Relaxed surfaces of Fe2Co3Ge (P-3m1)

Miller indices refer to the conventional cell with roughly a = 4.0 Å, c = 9.9 Å. A slab's termination, or an adsorbate's site, needn't be the most stable one. Unless it was free, the lattice is the bulk crystal's, which may come from another functional.

A (10-14) slab with Co12Ge12 beyond the crystal's formula (Co36Fe16Ge20, net moment 99.2 μB), relaxed in r2SCAN:
72
Lattice="4.0249 0 0 0 17.0936 0 0 0 24.2676" pbc="T T F"
Ge 2.012 0.033 6.822
Ge 2.012 5.682 6.81
Ge 2.012 2.865 7.1
Ge 2.012 8.479 7.077
Co 0 9.949 7.119
Ge 2.012 11.413 7.068
Co 0 12.873 7.122
Ge 2.012 14.342 7.078
Co 0 1.42 7.173
Co 0 4.308 7.177
Co 0 7.05 7.183
Co 0 15.761 7.18
Co 2.012 1.437 9.142
Fe 0 2.865 9.095
Co 2.012 4.289 9.146
Fe 0 8.535 9.082
Co 2.012 9.975 9.138
Fe 0 11.405 9.055
Co 2.012 12.832 9.117
Fe 0 14.281 9.084
Co 2.012 15.713 9.138
Ge 0 0.033 9.169
Ge 0 5.692 9.172
Co 2.012 7.121 9.158
Fe 2.012 0.033 11.142
Ge 2.012 2.867 11.134
Fe 2.012 5.703 11.145
Fe 2.012 8.561 11.1
Co 0 9.975 11.083
Fe 2.012 11.414 11.093
Co 0 12.821 11.091
Ge 2.012 14.271 11.107
Co 0 15.691 11.144
Co 0 1.45 11.165
Co 0 4.294 11.18
Co 0 7.155 11.163
Co 2.012 7.129 13.105
Fe 0 8.582 13.122
Co 2.012 9.991 13.087
Ge 0 11.418 13.133
Co 2.012 12.835 13.103
Fe 0 14.252 13.126
Co 2.012 15.687 13.124
Ge 0 0.013 13.161
Co 2.012 1.464 13.176
Fe 0 2.871 13.175
Co 2.012 4.309 13.184
Fe 0 5.724 13.167
Co 0 4.31 15.129
Co 0 7.164 15.109
Ge 2.012 8.593 15.096
Co 0 9.995 15.122
Co 0 12.847 15.126
Ge 2.012 14.251 15.098
Co 0 15.665 15.13
Fe 2.012 0.004 15.183
Co 0 1.453 15.151
Fe 2.012 2.88 15.213
Fe 2.012 5.75 15.186
Fe 2.012 11.42 15.173
Co 2.012 1.412 17.146
Co 2.012 4.336 17.148
Co 2.012 7.235 17.085
Co 2.012 9.977 17.091
Co 2.012 12.865 17.094
Co 2.012 15.617 17.088
Ge 0 2.871 17.2
Ge 0 5.806 17.19
Ge 0 11.42 17.168
Ge 0 17.036 17.19
Ge 0 14.251 17.445
Ge 0 8.603 17.458

A (10-14) slab with Co9Ge9 beyond the crystal's formula (Co36Fe18Ge18, net moment 106.4 μB), relaxed in r2SCAN:
72
Lattice="4.0249 0 0 0 17.0936 0 0 0 24.2676" pbc="T T F"
Ge 2.012 5.614 6.814
Ge 2.012 2.795 7.021
Ge 2.012 14.394 7.012
Ge 2.012 8.482 7.079
Co 0 9.959 7.113
Ge 2.012 11.446 7.055
Co 0 12.884 7.149
Fe 2.012 0.045 7.164
Co 0 1.466 7.206
Co 0 4.276 7.189
Co 0 7.033 7.164
Co 0 15.714 7.2
Ge 0 0.034 9.137
Fe 0 2.891 9.127
Co 2.012 4.284 9.134
Co 2.012 7.115 9.15
Fe 0 8.527 9.065
Co 2.012 9.976 9.127
Fe 0 11.402 9.05
Co 2.012 12.837 9.109
Fe 0 14.257 9.105
Co 2.012 15.703 9.149
Co 2.012 1.453 9.158
Ge 0 5.689 9.167
Fe 2.012 0.034 11.149
Ge 2.012 2.881 11.148
Fe 2.012 5.702 11.144
Fe 2.012 8.555 11.091
Co 0 9.967 11.073
Fe 2.012 11.41 11.082
Co 0 12.81 11.095
Ge 2.012 14.261 11.116
Co 0 15.695 11.14
Co 0 1.451 11.163
Co 0 4.305 11.195
Co 0 7.153 11.161
Co 2.012 7.132 13.107
Fe 0 8.583 13.124
Co 2.012 9.98 13.073
Ge 0 11.403 13.12
Co 2.012 12.834 13.105
Fe 0 14.25 13.118
Co 2.012 15.683 13.127
Ge 0 0.024 13.151
Co 2.012 1.475 13.172
Fe 0 2.875 13.186
Co 2.012 4.318 13.195
Fe 0 5.73 13.177
Co 0 4.309 15.141
Co 0 7.17 15.118
Ge 2.012 8.596 15.101
Co 0 10.001 15.134
Fe 2.012 11.394 15.141
Co 0 12.832 15.11
Ge 2.012 14.251 15.131
Co 0 15.676 15.119
Fe 2.012 0.028 15.163
Co 0 1.448 15.158
Fe 2.012 2.883 15.217
Fe 2.012 5.758 15.202
Co 2.012 1.401 17.119
Co 2.012 7.252 17.104
Co 2.012 10.008 17.079
Co 2.012 12.819 17.062
Fe 0 14.24 17.103
Co 2.012 15.664 17.067
Ge 0 2.839 17.212
Co 2.012 4.326 17.155
Ge 0 5.803 17.188
Ge 0 11.49 17.246
Ge 0 16.984 17.256
Ge 0 8.671 17.454

A (10-14) slab with Fe4Ge8 beyond the crystal's formula (Co30Fe24Ge18, net moment 117.3 μB), relaxed in r2SCAN:
72
Lattice="4.0249 0 0 0 17.0936 0 0 0 24.2676" pbc="T T F"
Ge 0 15.963 6.476
Ge 0 13.105 6.733
Ge 0 9.844 6.847
Ge 2.012 8.07 6.864
Ge 2.012 2.791 6.989
Fe 2.012 11.69 7.066
Fe 2.012 14.529 7.07
Fe 2.012 0.082 7.226
Fe 2.012 5.476 7.164
Co 0 6.895 7.223
Co 0 1.431 7.271
Co 0 4.123 7.276
Co 2.012 9.954 8.937
Fe 0 11.45 8.9
Co 2.012 12.927 9.029
Fe 0 14.403 8.979
Co 2.012 7.062 9.141
Fe 0 8.477 9.069
Ge 0 0.047 9.205
Co 2.012 1.457 9.223
Fe 0 2.829 9.245
Co 2.012 4.209 9.22
Ge 0 5.604 9.2
Co 2.012 15.755 9.196
Fe 2.012 11.413 10.941
Fe 2.012 8.558 11.04
Co 0 9.979 10.964
Co 0 12.843 10.963
Ge 2.012 14.288 11.086
Co 0 15.709 11.143
Fe 2.012 0.057 11.223
Fe 2.012 5.678 11.202
Co 0 7.133 11.156
Co 0 1.455 11.266
Ge 2.012 2.854 11.273
Co 0 4.279 11.285
Co 2.012 10.006 12.983
Ge 0 11.431 12.995
Co 2.012 12.83 13.002
Fe 0 14.228 13.045
Co 2.012 7.151 13.111
Fe 0 8.607 13.066
Co 2.012 15.669 13.125
Fe 0 5.727 13.228
Ge 0 17.091 13.181
Co 2.012 1.442 13.305
Fe 0 2.872 13.326
Co 2.012 4.306 13.304
Co 0 10.076 15.047
Fe 2.012 11.456 15.023
Co 0 12.828 15.044
Co 0 7.223 15.127
Ge 2.012 8.681 15.067
Ge 2.012 14.238 15.063
Co 0 15.623 15.071
Co 0 1.358 15.239
Fe 2.012 5.807 15.199
Co 0 4.33 15.331
Fe 2.012 16.975 15.288
Fe 2.012 2.835 15.367
Co 2.012 7.39 17.044
Co 2.012 10.162 16.991
Co 2.012 12.854 16.996
Fe 0 14.203 17.042
Fe 0 8.809 17.104
Fe 0 2.595 17.202
Fe 0 16.849 17.197
Ge 0 11.494 17.279
Ge 2.012 4.44 17.421
Ge 0 6.215 17.403
Ge 2.012 1.18 17.535
Ge 2.012 15.415 17.791
